Relaxed point defects in GaNi (Pm-3m)

Each is one defect in a periodic cell, named by the atoms that it adds and removes. Nearby atoms may have rearranged, and its site needn't be the most stable one. Unless it was free, the lattice is the bulk crystal's, which may come from another functional.

One interstitial H atom (Ga4HNi4), relaxed in r2SCAN with the lattice free:
9
Lattice="-2.9222 -2.9222 -2.9097 -2.9222 -2.9222 2.9098 -2.9222 2.9222 2.9097" pbc="T T T"
Ga -2.935 -2.933 -2.894
Ni -4.379 -1.454 -1.439
Ni -1.457 -1.454 -1.343
H -4.379 -4.377 0.016
Ga -5.857 -2.898 0.016
Ga -2.9 -2.898 0.016
Ga -2.9 -0.011 0.016
Ni -1.457 -1.454 1.374
Ni -4.379 -1.454 1.471
